Relaxed crystal structures

Rb2TiF6 (Fm-3m), relaxed in r2SCAN+rVV10:
{"group": "Fm-3m", "cell": {"a": 8.451}, "sites": [["Rb", "8c", 0.25, 0.25, 0.25], ["Ti", "4a", 0, 0, 0], ["F", "24e", 0.2212, 0, 0]]}

Rb2HfF6 (P-3m1), relaxed in r2SCAN+rVV10:
{"group": "P-3m1", "cell": {"a": 6.044, "c": 4.701}, "sites": [["Rb", "2d", "1/3", "2/3", 0.7021], ["Hf", "1a", 0, 0, 0], ["F", "6i", 0.16, 0.84, 0.2327]]}

Rb2ThF6 (P-62m), relaxed in r2SCAN+rVV10:
{"group": "P-62m", "cell": {"a": 6.794, "c": 3.816}, "sites": [["Rb", "2d", "1/3", "2/3", 0.5], ["Th", "1a", 0, 0, 0], ["F", "3f", 0.6627, 0, 0], ["F", "3g", 0.2215, 0, 0.5]]}

Rb2HfF6 (Fm-3m), relaxed in r2SCAN+rVV10:
{"group": "Fm-3m", "cell": {"a": 8.652}, "sites": [["Rb", "8c", 0.25, 0.25, 0.25], ["Hf", "4a", 0, 0, 0], ["F", "24e", 0.2304, 0, 0]]}

Rb2TaF6 (I4/mmm), relaxed in r2SCAN+rVV10:
{"group": "I4/mmm", "cell": {"a": 6.274, "c": 8.027}, "sites": [["Rb", "4d", 0, 0.5, 0.25], ["Ta", "2a", 0, 0, 0], ["F", "4e", 0, 0, 0.2395], ["F", "8h", 0.2266, 0.2266, 0]]}

Rb2ReF6 (Fm-3m), relaxed in r2SCAN+rVV10:
{"group": "Fm-3m", "cell": {"a": 8.51}, "sites": [["Rb", "8c", 0.25, 0.25, 0.25], ["Re", "4a", 0, 0, 0], ["F", "24e", 0.23, 0, 0]]}
